Relaxed structures from a DFT study of these cases:
- tricarbonyl(trimethylenemethane)ruthenium adsorbed on a full inhibitor layer of acetic acid (bound by AcOH → C2H3O2* + H*; 3.2 per nm²) on bare C54-TiSi2(001)
- the reaction [C2H3O2]* + Ru(tmm)(CO)3 → [C2H3O2]Ru(tmm)(CO)2* + CO (Ru(tmm)(CO)3 = tricarbonyl(trimethylenemethane)ruthenium) at a full inhibitor layer of acetic acid (bound by AcOH → C2H3O2* + H*; 3.2 per nm²) on bare C54-TiSi2(001)
- tricarbonyl(trimethylenemethane)ruthenium adsorbed on a full inhibitor layer of acetic acid (bound by AcOH → C2H3O2* + H*; 3.2 per nm²), less one molecule per cell, on bare C54-TiSi2(001)
- the reaction Ru(tmm)(CO)3 → Ru(tmm)(CO)2* + CO* (Ru(tmm)(CO)3 = tricarbonyl(trimethylenemethane)ruthenium) at a full inhibitor layer of acetic acid (bound by AcOH → C2H3O2* + H*; 3.2 per nm²), less one molecule per cell, on bare C54-TiSi2(001)
- the reaction [C2H3O2]* + Ru(tmm)(CO)3 → [C2H3O2]Ru(tmm)(CO)2* + CO (Ru(tmm)(CO)3 = tricarbonyl(trimethylenemethane)ruthenium) at a full inhibitor layer of acetic acid (bound by AcOH → C2H3O2* + H*; 3.2 per nm²), less one molecule per cell, on bare C54-TiSi2(001)

They can include metastable forms and reference structures, such as a clean host or a free molecule. Learned potentials proposed many of the starting structures, and made any amorphous part.

A slab (C17H26O13RuSi64Ti32), relaxed in r2SCAN+rVV10 with the first 48 atoms held:
153
Lattice="12.5473 0 0 -1.763 12.492 0 0 0 27.5" pbc="T T F"
Si 4.962 0.254 6
Ti 2.242 0.781 6
Si 12.07 1.307 6
Si 9.447 1.816 6
Ti 6.727 2.342 6
Si 4.008 2.869 6
Si 1.384 3.377 6
Ti 11.212 3.904 6
Si 8.493 4.43 6
Si 5.869 4.939 6
Ti 3.15 5.465 6
Si 0.43 5.992 6
Si 10.354 6.5 6
Ti 7.634 7.027 6
Si 4.915 7.553 6
Si 2.292 8.062 6
Ti -0.428 8.588 6
Si 9.4 9.115 6
Si 6.776 9.623 6
Ti 4.057 10.15 6
Si 1.338 10.676 6
Si -1.286 11.184 6
Ti 8.542 11.711 6
Si 5.822 12.238 6
Ti 0 0 8.127
Si 9.828 0.527 8.127
Si 7.204 1.035 8.127
Ti 4.485 1.562 8.127
Si 1.765 2.088 8.127
Si 11.689 2.596 8.127
Ti 8.97 3.123 8.127
Si 6.25 3.65 8.127
Si 3.627 4.158 8.127
Ti 0.907 4.684 8.127
Si 10.735 5.211 8.127
Si 8.112 5.719 8.127
Ti 5.392 6.246 8.127
Si 2.673 6.773 8.127
Si 0.049 7.281 8.127
Ti 9.877 7.808 8.127
Si 7.158 8.334 8.127
Si 4.534 8.842 8.127
Ti 1.815 9.369 8.127
Si -0.905 9.896 8.127
Si 9.019 10.404 8.127
Ti 6.299 10.931 8.127
Si 3.58 11.457 8.127
Si 0.956 11.965 8.127
Si 5.445 2.612 10.248
Si -0.066 3.643 10.247
Si 6.316 7.314 10.249
Ti 3.587 7.828 10.247
Si 5.404 9.919 10.239
Si 7.2 12.004 10.245
Si 3.541 0.499 10.328
Si 0.95 0.974 10.287
Ti 10.767 1.562 10.261
Si 8.064 2.089 10.266
Ti 2.694 3.124 10.259
Si 9.86 4.151 10.259
Ti 7.156 4.712 10.251
Si 4.433 5.278 10.305
Si 1.862 5.731 10.304
Ti 11.649 6.191 10.335
Si 8.939 6.739 10.257
Si 0.84 8.359 10.293
Si 10.834 8.819 10.338
Ti 8.068 9.341 10.348
Si 2.809 10.398 10.277
Ti 0.03 10.909 10.317
Si 9.801 11.477 10.257
Ti 6.282 0.03 10.354
Si 3.404 1.848 12.329
Ti 0.468 2.301 12.34
Si 7.477 3.342 12.277
Si 1.961 4.391 12.323
Si 7.491 10.871 12.312
Si 11.223 0.287 12.398
Si 10.463 2.932 12.353
Ti 4.913 3.95 12.364
Ti 9.291 5.386 12.416
Si 6.659 6.027 12.375
Si 4.304 6.815 12.431
Si 10.875 7.449 12.356
Ti 5.926 8.681 12.429
Si 3.299 9.202 12.372
Si 0.91 9.717 12.42
Si -0.798 12.034 12.378
Ti 8.622 0.859 12.526
Si 5.829 1.491 12.518
Ti 1.285 7.034 12.471
Si 8.509 7.854 12.509
Ti 10.071 10.112 12.458
Si 5.024 11.085 12.451
Ti 2.478 11.752 12.547
Si -0.483 4.802 12.585
H 8.272 4.069 13.411
O 2.118 1.607 13.476
H 11.727 1.632 13.5
H 9.664 2.216 13.501
O 3.252 4.623 13.487
H 6.109 4.917 13.518
O -0.421 7.75 13.505
O 4.258 11.706 13.912
C 1.924 0.169 13.966
H -0.562 5.222 14.025
C 3.366 6.051 13.972
C -0.187 9.177 13.965
O 11.153 9.807 14
O 2.107 6.548 14.12
O 1.384 12.091 14.098
C 6.405 0.604 14.189
O 7.79 0.692 14.235
O 8.526 8.313 14.307
O 6.337 8.701 14.462
O 9.491 5.512 14.708
C 7.465 8.589 14.985
H 0.295 0.864 15.192
H 5.071 5.581 15.229
C 1.203 0.269 15.287
C 4.082 6.033 15.301
H 1.341 8.455 15.299
C 0.459 9.093 15.322
H 4.706 0.889 15.476
C 5.786 1.034 15.493
C 9.961 4.974 15.62
H 4.189 7.061 15.649
H 0.752 10.093 15.641
H -0.831 11.76 15.622
H 6.008 2.091 15.659
H 9.107 1.986 15.817
O 0.974 3.684 15.936
H 1.868 0.736 16.017
H 3.469 5.471 16.011
H -0.265 8.678 16.031
H 6.221 0.449 16.309
H 10.748 1.296 16.262
C -0.08 3.847 16.345
C 9.948 1.988 16.501
C 7.646 8.753 16.457
H 8.561 9.31 16.656
H 7.764 7.762 16.904
H 6.782 9.244 16.895
Ru 10.695 4.037 17.077
H 7.922 3.445 17.417
C 9.743 2.358 17.865
C 8.787 3.403 18.068
C 11.063 5.562 18.177
H 11.742 1.771 18.47
C 10.927 2.459 18.659
O 11.255 6.469 18.848
H 8.656 3.806 19.065
H 10.848 2.841 19.669

A slab (C17H26O13RuSi64Ti32), relaxed in r2SCAN+rVV10 with the first 48 atoms held:
153
Lattice="12.5473 0 0 -1.763 12.492 0 0 0 27.5" pbc="T T F"
Si 4.962 0.254 6
Ti 2.242 0.781 6
Si 12.07 1.307 6
Si 9.447 1.816 6
Ti 6.727 2.342 6
Si 4.008 2.869 6
Si 1.384 3.377 6
Ti 11.212 3.904 6
Si 8.493 4.43 6
Si 5.869 4.939 6
Ti 3.15 5.465 6
Si 0.43 5.992 6
Si 10.354 6.5 6
Ti 7.634 7.027 6
Si 4.915 7.553 6
Si 2.292 8.062 6
Ti -0.428 8.588 6
Si 9.4 9.115 6
Si 6.776 9.623 6
Ti 4.057 10.15 6
Si 1.338 10.676 6
Si -1.286 11.184 6
Ti 8.542 11.711 6
Si 5.822 12.238 6
Ti 0 0 8.127
Si 9.828 0.527 8.127
Si 7.204 1.035 8.127
Ti 4.485 1.562 8.127
Si 1.765 2.088 8.127
Si 11.689 2.596 8.127
Ti 8.97 3.123 8.127
Si 6.25 3.65 8.127
Si 3.627 4.158 8.127
Ti 0.907 4.684 8.127
Si 10.735 5.211 8.127
Si 8.112 5.719 8.127
Ti 5.392 6.246 8.127
Si 2.673 6.773 8.127
Si 0.049 7.281 8.127
Ti 9.877 7.808 8.127
Si 7.158 8.334 8.127
Si 4.534 8.842 8.127
Ti 1.815 9.369 8.127
Si -0.905 9.896 8.127
Si 9.019 10.404 8.127
Ti 6.299 10.931 8.127
Si 3.58 11.457 8.127
Si 0.956 11.965 8.127
Si 5.444 2.612 10.247
Si -0.066 3.642 10.247
Si 6.315 7.315 10.25
Ti 3.585 7.828 10.248
Si 5.404 9.918 10.238
Si 7.201 12.005 10.247
Si 3.542 0.5 10.328
Si 0.951 0.974 10.287
Ti 10.767 1.561 10.261
Si 8.063 2.088 10.265
Ti 2.694 3.124 10.259
Si 9.86 4.151 10.257
Ti 7.156 4.712 10.251
Si 4.434 5.279 10.305
Si 1.862 5.731 10.304
Ti 11.649 6.191 10.335
Si 8.938 6.74 10.257
Si 0.842 8.358 10.293
Si 10.833 8.818 10.339
Ti 8.068 9.342 10.349
Si 2.811 10.396 10.278
Ti 0.03 10.908 10.317
Si 9.801 11.476 10.255
Ti 6.282 0.03 10.353
Si 3.404 1.848 12.329
Ti 0.468 2.301 12.339
Si 10.46 2.934 12.348
Si 7.478 3.343 12.277
Si 1.961 4.391 12.323
Si 7.489 10.871 12.313
Si 11.225 0.289 12.402
Ti 4.913 3.949 12.364
Ti 9.29 5.387 12.414
Si 6.657 6.03 12.375
Si 4.298 6.822 12.433
Si 10.877 7.447 12.356
Ti 5.925 8.681 12.431
Si 3.297 9.2 12.376
Si 0.909 9.717 12.419
Si -0.794 12.034 12.377
Ti 8.623 0.86 12.528
Si 5.831 1.49 12.516
Ti 1.288 7.034 12.472
Si 8.509 7.856 12.511
Ti 10.075 10.114 12.456
Si 5.019 11.083 12.451
Ti 2.477 11.753 12.547
Si -0.483 4.8 12.585
H 8.269 4.073 13.412
O 2.118 1.609 13.477
H 11.736 1.605 13.503
H 9.668 2.217 13.501
O 3.252 4.623 13.487
H 6.105 4.924 13.517
O -0.419 7.749 13.506
O 4.259 11.707 13.913
C 1.925 0.171 13.967
H -0.558 5.218 14.025
C 3.363 6.051 13.974
C -0.186 9.178 13.964
O 11.154 9.806 14
O 2.102 6.544 14.125
O 1.386 12.094 14.1
C 6.407 0.605 14.188
O 7.791 0.692 14.236
O 8.526 8.312 14.309
O 6.337 8.702 14.463
O 9.502 5.502 14.705
C 7.465 8.588 14.987
H 0.299 0.869 15.197
H 5.072 5.589 15.228
C 1.204 0.269 15.288
C 4.081 6.036 15.301
H 1.344 8.457 15.296
C 0.461 9.094 15.321
H 4.706 0.893 15.473
C 5.786 1.039 15.49
H 6.005 2.098 15.648
C 9.981 4.965 15.613
H 4.183 7.065 15.649
H 0.754 10.094 15.639
H -0.833 11.76 15.62
H 9.133 1.977 15.821
H 1.873 0.731 16.02
O 1.011 3.7 15.95
H 3.472 5.471 16.012
H -0.261 8.679 16.031
H 6.221 0.461 16.31
H 10.772 1.288 16.272
C -0.049 3.851 16.345
C 9.973 1.983 16.505
C 7.65 8.758 16.457
H 8.501 9.413 16.642
H 7.89 7.786 16.896
H 6.747 9.154 16.914
Ru 10.721 4.033 17.069
H 7.949 3.45 17.409
C 9.767 2.36 17.866
C 8.812 3.409 18.062
C 11.097 5.564 18.161
H 11.764 1.773 18.477
C 10.951 2.465 18.661
O 11.292 6.473 18.826
H 8.681 3.818 19.057
H 10.873 2.855 19.668

A slab (C17H26O13RuSi64Ti32), relaxed in r2SCAN+rVV10 with the first 48 atoms held:
153
Lattice="12.5473 0 0 -1.763 12.492 0 0 0 27.5" pbc="T T F"
Si 4.962 0.254 6
Ti 2.242 0.781 6
Si 12.07 1.307 6
Si 9.447 1.816 6
Ti 6.727 2.342 6
Si 4.008 2.869 6
Si 1.384 3.377 6
Ti 11.212 3.904 6
Si 8.493 4.43 6
Si 5.869 4.939 6
Ti 3.15 5.465 6
Si 0.43 5.992 6
Si 10.354 6.5 6
Ti 7.634 7.027 6
Si 4.915 7.553 6
Si 2.292 8.062 6
Ti -0.428 8.588 6
Si 9.4 9.115 6
Si 6.776 9.623 6
Ti 4.057 10.15 6
Si 1.338 10.676 6
Si -1.286 11.184 6
Ti 8.542 11.711 6
Si 5.822 12.238 6
Ti 0 0 8.127
Si 9.828 0.527 8.127
Si 7.204 1.035 8.127
Ti 4.485 1.562 8.127
Si 1.765 2.088 8.127
Si 11.689 2.596 8.127
Ti 8.97 3.123 8.127
Si 6.25 3.65 8.127
Si 3.627 4.158 8.127
Ti 0.907 4.684 8.127
Si 10.735 5.211 8.127
Si 8.112 5.719 8.127
Ti 5.392 6.246 8.127
Si 2.673 6.773 8.127
Si 0.049 7.281 8.127
Ti 9.877 7.808 8.127
Si 7.158 8.334 8.127
Si 4.534 8.842 8.127
Ti 1.815 9.369 8.127
Si -0.905 9.896 8.127
Si 9.019 10.404 8.127
Ti 6.299 10.931 8.127
Si 3.58 11.457 8.127
Si 0.956 11.965 8.127
Ti 10.77 1.548 10.245
Si -0.064 3.647 10.247
Si 9.875 4.132 10.234
Si 8.933 6.747 10.249
Si 6.318 7.311 10.249
Ti 3.586 7.828 10.249
Si 5.403 9.918 10.24
Si 9.805 11.471 10.245
Si 7.202 12.004 10.248
Si 3.539 0.51 10.334
Si 0.95 0.985 10.305
Si 8.05 2.096 10.273
Si 5.45 2.619 10.259
Ti 2.695 3.125 10.27
Ti 7.158 4.703 10.255
Si 4.427 5.278 10.316
Si 1.841 5.736 10.309
Ti 11.637 6.213 10.304
Si 0.837 8.361 10.304
Si 10.84 8.84 10.329
Si 2.807 10.397 10.28
Ti 0.034 10.911 10.319
Ti 6.283 0.035 10.356
Ti 8.069 9.341 10.356
Si 3.4 1.854 12.348
Si 10.404 2.88 12.3
Si 7.547 3.393 12.333
Si 1.95 4.412 12.341
Si 10.861 7.469 12.349
Si 7.489 10.87 12.319
Si 11.22 0.286 12.399
Ti 0.427 2.33 12.367
Ti 4.924 3.953 12.383
Ti 9.368 5.395 12.362
Si 6.684 6.032 12.375
Si 4.309 6.809 12.433
Ti 5.929 8.678 12.432
Si 3.302 9.206 12.374
Si 0.914 9.706 12.422
Ti 10.077 10.122 12.45
Si -0.791 12.037 12.375
Ti 8.611 0.859 12.536
Si 5.842 1.508 12.523
Si -0.584 4.81 12.458
Ti 1.223 6.99 12.483
Si 5.025 11.085 12.452
Ti 2.479 11.758 12.548
Si 8.503 7.836 12.556
H 11.75 1.482 13.516
O 2.103 1.619 13.493
H 9.675 2.196 13.512
H 8.328 4.206 13.51
O 3.241 4.624 13.508
H 6.124 4.947 13.527
O -0.443 7.73 13.523
H 10.882 5.35 13.605
O 4.249 11.709 13.905
C 1.918 0.175 13.969
C 3.374 6.057 13.981
C -0.191 9.166 13.966
O 11.156 9.804 13.994
O 2.117 6.568 14.115
O 1.382 12.101 14.09
C 6.409 0.603 14.192
O 7.792 0.672 14.24
O 8.513 8.278 14.346
O 6.329 8.705 14.462
C 7.448 8.594 15.006
H 0.26 0.773 15.223
C 1.21 0.243 15.298
H 5.064 5.575 15.253
C 4.081 6.042 15.313
H 1.31 8.413 15.315
C 0.46 9.093 15.322
H 0.672 3.025 15.423
H 4.705 0.912 15.465
C 5.788 1.032 15.494
H 0.875 4.855 15.455
H 0.807 10.087 15.606
H -0.756 11.723 15.646
H 6.035 2.08 15.676
C 0.281 3.989 15.727
H 4.2 7.071 15.653
C 11.418 4.149 15.905
H 1.857 0.75 16.019
H 3.461 5.497 16.031
H 11.043 2.021 16.102
H -0.278 8.746 16.051
H 11.584 6.29 16.191
H 6.199 0.428 16.307
C 10.722 3.009 16.408
C 11.027 5.403 16.471
C 7.623 8.846 16.463
H 8.26 9.725 16.585
H 9.672 3.106 16.661
H 9.985 5.551 16.727
H 8.145 8.009 16.925
H 6.663 9.018 16.941
Ru -0.429 4.019 17.857
C 0.475 2.436 18.439
C 0.862 5.287 18.472
O 1.006 1.471 18.748
O 1.644 6.063 18.782
C 10.906 4.152 19.329
O 10.142 4.241 20.177

A slab (C17H26O13RuSi64Ti32), relaxed in r2SCAN+rVV10 with the first 48 atoms held:
153
Lattice="12.5473 0 0 -1.763 12.492 0 0 0 27.5" pbc="T T F"
Si 4.962 0.254 6
Ti 2.242 0.781 6
Si 12.07 1.307 6
Si 9.447 1.816 6
Ti 6.727 2.342 6
Si 4.008 2.869 6
Si 1.384 3.377 6
Ti 11.212 3.904 6
Si 8.493 4.43 6
Si 5.869 4.939 6
Ti 3.15 5.465 6
Si 0.43 5.992 6
Si 10.354 6.5 6
Ti 7.634 7.027 6
Si 4.915 7.553 6
Si 2.292 8.062 6
Ti -0.428 8.588 6
Si 9.4 9.115 6
Si 6.776 9.623 6
Ti 4.057 10.15 6
Si 1.338 10.676 6
Si -1.286 11.184 6
Ti 8.542 11.711 6
Si 5.822 12.238 6
Ti 0 0 8.127
Si 9.828 0.527 8.127
Si 7.204 1.035 8.127
Ti 4.485 1.562 8.127
Si 1.765 2.088 8.127
Si 11.689 2.596 8.127
Ti 8.97 3.123 8.127
Si 6.25 3.65 8.127
Si 3.627 4.158 8.127
Ti 0.907 4.684 8.127
Si 10.735 5.211 8.127
Si 8.112 5.719 8.127
Ti 5.392 6.246 8.127
Si 2.673 6.773 8.127
Si 0.049 7.281 8.127
Ti 9.877 7.808 8.127
Si 7.158 8.334 8.127
Si 4.534 8.842 8.127
Ti 1.815 9.369 8.127
Si -0.905 9.896 8.127
Si 9.019 10.404 8.127
Ti 6.299 10.931 8.127
Si 3.58 11.457 8.127
Si 0.956 11.965 8.127
Ti 10.769 1.548 10.245
Si -0.067 3.648 10.248
Si 9.873 4.133 10.239
Si 6.32 7.31 10.249
Ti 3.589 7.828 10.249
Si 5.404 9.918 10.239
Si 9.806 11.47 10.247
Si 7.202 12.002 10.243
Si 3.539 0.51 10.332
Si 0.949 0.986 10.303
Si 8.053 2.097 10.27
Si 5.448 2.62 10.255
Ti 2.693 3.127 10.267
Ti 7.158 4.704 10.253
Si 4.427 5.277 10.313
Si 1.842 5.736 10.313
Ti 11.636 6.208 10.313
Si 8.937 6.742 10.253
Si 0.839 8.361 10.303
Si 10.841 8.839 10.329
Si 2.807 10.398 10.279
Ti 0.033 10.912 10.321
Ti 6.284 0.036 10.356
Ti 8.071 9.339 10.354
Si 3.402 1.857 12.339
Si 10.413 2.878 12.299
Si 7.535 3.386 12.323
Si 1.948 4.414 12.344
Si 10.862 7.475 12.349
Si 7.49 10.87 12.313
Si 11.219 0.285 12.398
Ti 0.431 2.327 12.366
Ti 4.926 3.955 12.379
Ti 9.37 5.394 12.378
Si 6.689 6.029 12.377
Si 4.322 6.804 12.429
Ti 5.93 8.679 12.432
Si 3.302 9.207 12.371
Si 0.914 9.71 12.422
Si 5.025 11.087 12.45
Si -0.794 12.04 12.378
Ti 8.609 0.855 12.52
Si 5.835 1.506 12.519
Si -0.58 4.806 12.48
Ti 1.221 6.995 12.486
Si 8.505 7.841 12.548
Ti 10.076 10.122 12.451
Ti 2.476 11.757 12.546
H 11.742 1.507 13.514
O 2.11 1.622 13.481
H 9.665 2.196 13.499
H 8.332 4.169 13.486
O 3.246 4.626 13.498
H 6.132 4.937 13.527
O -0.44 7.739 13.517
H 10.924 5.314 13.659
O 4.245 11.708 13.903
C 1.92 0.186 13.967
C 3.386 6.056 13.975
C -0.19 9.173 13.966
O 11.157 9.811 13.997
O 2.134 6.579 14.098
O 1.38 12.105 14.093
C 6.401 0.604 14.187
O 7.784 0.676 14.231
O 8.525 8.317 14.325
O 6.336 8.704 14.461
C 7.462 8.612 14.995
H 0.311 0.891 15.218
C 1.21 0.28 15.295
H 5.064 5.559 15.256
C 4.084 6.033 15.31
H 1.338 8.451 15.3
C 0.46 9.093 15.322
H 4.705 0.904 15.475
C 5.787 1.032 15.494
O 0.702 3.821 15.593
H 0.762 10.095 15.629
H -0.836 11.772 15.624
H 6.026 2.083 15.669
H 4.211 7.062 15.652
H 10.692 1.121 15.823
H 8.975 1.744 15.933
O 8.827 5.513 15.897
H 1.889 0.73 16.024
H 3.452 5.492 16.019
H -0.264 8.691 16.036
C -0.263 3.762 16.207
H 6.211 0.432 16.305
C 9.949 1.661 16.398
C 9.567 4.791 16.393
C 7.646 8.851 16.453
H 8.442 9.582 16.597
H 7.974 7.922 16.923
H 6.721 9.197 16.904
Ru 10.725 3.574 17.301
H 12.161 1.157 17.805
C 10.054 1.673 17.821
H 8.136 2.652 18.076
C 11.388 1.699 18.337
C 9.131 2.54 18.488
C 11.281 4.799 18.657
H 11.534 1.816 19.403
O 11.602 5.507 19.498
H 9.224 2.677 19.558

A slab (C17H26O13RuSi64Ti32), relaxed in r2SCAN+rVV10 with the first 48 atoms held:
153
Lattice="12.5473 0 0 -1.763 12.492 0 0 0 27.5" pbc="T T F"
Si 4.962 0.254 6
Ti 2.242 0.781 6
Si 12.07 1.307 6
Si 9.447 1.816 6
Ti 6.727 2.342 6
Si 4.008 2.869 6
Si 1.384 3.377 6
Ti 11.212 3.904 6
Si 8.493 4.43 6
Si 5.869 4.939 6
Ti 3.15 5.465 6
Si 0.43 5.992 6
Si 10.354 6.5 6
Ti 7.634 7.027 6
Si 4.915 7.553 6
Si 2.292 8.062 6
Ti -0.428 8.588 6
Si 9.4 9.115 6
Si 6.776 9.623 6
Ti 4.057 10.15 6
Si 1.338 10.676 6
Si -1.286 11.184 6
Ti 8.542 11.711 6
Si 5.822 12.238 6
Ti 0 0 8.127
Si 9.828 0.527 8.127
Si 7.204 1.035 8.127
Ti 4.485 1.562 8.127
Si 1.765 2.088 8.127
Si 11.689 2.596 8.127
Ti 8.97 3.123 8.127
Si 6.25 3.65 8.127
Si 3.627 4.158 8.127
Ti 0.907 4.684 8.127
Si 10.735 5.211 8.127
Si 8.112 5.719 8.127
Ti 5.392 6.246 8.127
Si 2.673 6.773 8.127
Si 0.049 7.281 8.127
Ti 9.877 7.808 8.127
Si 7.158 8.334 8.127
Si 4.534 8.842 8.127
Ti 1.815 9.369 8.127
Si -0.905 9.896 8.127
Si 9.019 10.404 8.127
Ti 6.299 10.931 8.127
Si 3.58 11.457 8.127
Si 0.956 11.965 8.127
Ti 10.767 1.546 10.233
Si 5.442 2.618 10.245
Si -0.076 3.649 10.246
Ti 7.153 4.712 10.25
Si 5.402 9.926 10.25
Si 9.802 11.466 10.24
Si 7.193 12.014 10.243
Si 3.537 0.506 10.328
Si 0.951 0.978 10.299
Si 8.066 2.099 10.283
Ti 2.693 3.123 10.265
Si 9.874 4.15 10.268
Si 4.43 5.276 10.31
Si 1.844 5.74 10.308
Ti 11.64 6.211 10.304
Si 8.931 6.724 10.284
Si 6.331 7.313 10.253
Ti 3.59 7.83 10.252
Si 0.838 8.36 10.304
Si 10.84 8.842 10.326
Ti 8.067 9.347 10.345
Si 2.804 10.399 10.274
Ti 0.033 10.909 10.318
Ti 6.28 0.032 10.351
Si 3.4 1.851 12.335
Si 10.437 2.856 12.29
Si 7.5 3.365 12.296
Si 1.975 4.404 12.335
Si 10.861 7.484 12.35
Si 7.489 10.883 12.306
Si 11.208 0.277 12.387
Ti 0.432 2.316 12.359
Ti 4.926 3.952 12.374
Si -0.515 4.789 12.45
Si 6.686 6.03 12.386
Si 4.324 6.797 12.425
Ti 5.927 8.683 12.447
Si 3.304 9.22 12.372
Si 0.911 9.707 12.421
Si -0.805 12.031 12.372
Ti 8.6 0.854 12.532
Si 5.835 1.492 12.481
Ti 9.369 5.392 12.507
Ti 1.219 6.988 12.484
Si 8.495 7.872 12.53
Ti 10.072 10.113 12.451
Si 5.029 11.114 12.467
Ti 2.474 11.753 12.534
H 11.738 1.462 13.493
O 2.106 1.613 13.474
H 9.641 2.21 13.461
H 8.364 4.062 13.456
O 3.249 4.62 13.505
H 6.139 4.914 13.53
O -0.442 7.737 13.517
H 10.955 5.223 13.621
O 4.271 11.75 13.934
C 1.906 0.174 13.962
C 3.392 6.058 13.975
C -0.19 9.173 13.968
O 11.158 9.812 13.993
O 2.142 6.582 14.091
O 1.361 12.08 14.071
C 6.354 0.661 14.19
O 7.748 0.809 14.314
O 8.49 8.314 14.322
O 6.297 8.655 14.477
C 9.232 5.633 14.567
C 7.411 8.461 15.017
H 7.769 10.994 15.04
H 0.295 0.863 15.231
C 1.21 0.276 15.294
H 4.529 0.974 15.254
H 5.065 5.551 15.26
C 4.091 6.037 15.31
H 1.333 8.446 15.303
C 0.456 9.09 15.324
C 5.595 1.139 15.396
H 5.778 2.207 15.535
H 4.229 7.067 15.644
H 0.759 10.09 15.635
H -0.8 11.766 15.643
O 11.142 3.014 15.729
O 9.189 5.685 15.711
H 9.348 11.634 15.736
C 10.269 2.259 15.804
C 8.27 11.569 15.812
H 1.89 0.75 16.008
H 3.456 5.509 16.026
H -0.27 8.687 16.036
Ru 8.941 1.006 16.21
H 5.924 0.607 16.291
H 5.693 11.067 16.344
C 7.528 8.322 16.492
H 7.392 7.263 16.733
H 8.519 8.617 16.828
H 6.754 8.899 16.991
C 7.937 2.315 17.11
C 6.217 11.645 17.099
C 7.639 11.681 17.086
O 7.384 3.102 17.744
C 9.977 0.207 17.932
H 11.052 0.347 17.911
H 5.695 11.82 18.031
H 9.501 0.418 18.882

A slab (C16H26O12RuSi64Ti32), relaxed in r2SCAN+rVV10 with the first 48 atoms held:
151
Lattice="12.5473 0 0 -1.763 12.492 0 0 0 27.5" pbc="T T F"
Si 4.962 0.254 6
Ti 2.242 0.781 6
Si 12.07 1.307 6
Si 9.447 1.816 6
Ti 6.727 2.342 6
Si 4.008 2.869 6
Si 1.384 3.377 6
Ti 11.212 3.904 6
Si 8.493 4.43 6
Si 5.869 4.939 6
Ti 3.15 5.465 6
Si 0.43 5.992 6
Si 10.354 6.5 6
Ti 7.634 7.027 6
Si 4.915 7.553 6
Si 2.292 8.062 6
Ti -0.428 8.588 6
Si 9.4 9.115 6
Si 6.776 9.623 6
Ti 4.057 10.15 6
Si 1.338 10.676 6
Si -1.286 11.184 6
Ti 8.542 11.711 6
Si 5.822 12.238 6
Ti 0 0 8.127
Si 9.828 0.527 8.127
Si 7.204 1.035 8.127
Ti 4.485 1.562 8.127
Si 1.765 2.088 8.127
Si 11.689 2.596 8.127
Ti 8.97 3.123 8.127
Si 6.25 3.65 8.127
Si 3.627 4.158 8.127
Ti 0.907 4.684 8.127
Si 10.735 5.211 8.127
Si 8.112 5.719 8.127
Ti 5.392 6.246 8.127
Si 2.673 6.773 8.127
Si 0.049 7.281 8.127
Ti 9.877 7.808 8.127
Si 7.158 8.334 8.127
Si 4.534 8.842 8.127
Ti 1.815 9.369 8.127
Si -0.905 9.896 8.127
Si 9.019 10.404 8.127
Ti 6.299 10.931 8.127
Si 3.58 11.457 8.127
Si 0.956 11.965 8.127
Ti 10.768 1.546 10.236
Si -0.064 3.647 10.249
Si 9.875 4.134 10.23
Si 9.802 11.469 10.239
Si 7.196 12.015 10.248
Si 3.538 0.51 10.332
Si 0.949 0.985 10.302
Si 8.055 2.1 10.279
Si 5.448 2.623 10.252
Ti 2.694 3.127 10.269
Ti 7.159 4.704 10.25
Si 4.426 5.279 10.312
Si 1.842 5.736 10.315
Ti 11.638 6.205 10.313
Si 8.935 6.746 10.252
Si 6.318 7.314 10.251
Ti 3.588 7.832 10.253
Si 0.839 8.361 10.305
Si 10.839 8.835 10.328
Si 5.402 9.925 10.251
Si 2.806 10.398 10.277
Ti 0.03 10.91 10.318
Ti 6.284 0.034 10.356
Ti 8.068 9.342 10.359
Si 3.403 1.854 12.34
Si 10.403 2.877 12.275
Si 7.538 3.4 12.333
Si 1.944 4.413 12.348
Si 10.857 7.471 12.346
Si 7.492 10.891 12.32
Si 11.206 0.282 12.393
Ti 0.423 2.32 12.365
Ti 4.926 3.956 12.377
Ti 9.37 5.388 12.368
Si 6.688 6.027 12.366
Si 4.325 6.807 12.428
Ti 5.94 8.686 12.447
Si 3.306 9.221 12.376
Si 0.91 9.71 12.422
Ti 10.07 10.121 12.442
Si -0.805 12.037 12.371
Ti 8.6 0.867 12.537
Si 5.848 1.504 12.491
Si -0.59 4.797 12.494
Ti 1.219 6.995 12.488
Si 5.035 11.109 12.47
Ti 2.478 11.757 12.539
Si 8.507 7.825 12.565
H 11.735 1.457 13.498
O 2.105 1.615 13.476
H 9.643 2.209 13.47
H 8.33 4.193 13.51
O 3.247 4.628 13.497
H 6.132 4.938 13.521
O -0.445 7.737 13.512
H 10.895 5.308 13.66
O 4.27 11.747 13.932
C 1.906 0.177 13.961
C 3.391 6.059 13.974
C -0.2 9.169 13.963
O 11.145 9.805 13.984
O 2.141 6.584 14.095
O 1.362 12.083 14.071
C 6.363 0.656 14.197
O 7.756 0.793 14.325
O 8.492 8.13 14.376
O 6.323 8.62 14.48
C 7.405 8.332 15.043
H 7.772 10.884 15.015
H 0.291 0.857 15.231
C 1.209 0.273 15.293
H 4.537 0.977 15.257
H 5.068 5.554 15.252
C 4.09 6.032 15.309
H 1.317 8.444 15.307
C 0.44 9.09 15.323
C 5.605 1.127 15.406
H 5.802 2.189 15.563
H 0.744 10.089 15.632
H -0.799 11.76 15.638
H 4.221 7.059 15.653
H 9.344 11.514 15.739
O 11.145 2.899 15.799
C 8.265 11.446 15.802
C 10.273 2.141 15.855
H 1.886 0.746 16.01
H 3.461 5.491 16.021
H -0.288 8.689 16.033
Ru 8.94 0.883 16.234
H 5.923 0.575 16.293
H 5.68 10.948 16.296
C 7.478 8.135 16.515
H 7.412 7.059 16.707
H 8.436 8.484 16.895
H 6.654 8.638 17.013
C 6.199 11.508 17.068
C 7.621 11.536 17.071
C 7.951 2.169 17.175
O 7.412 2.944 17.838
C 9.957 0.04 17.944
H 11.032 0.174 17.937
H 5.668 11.665 17.999
H 9.472 0.234 18.894
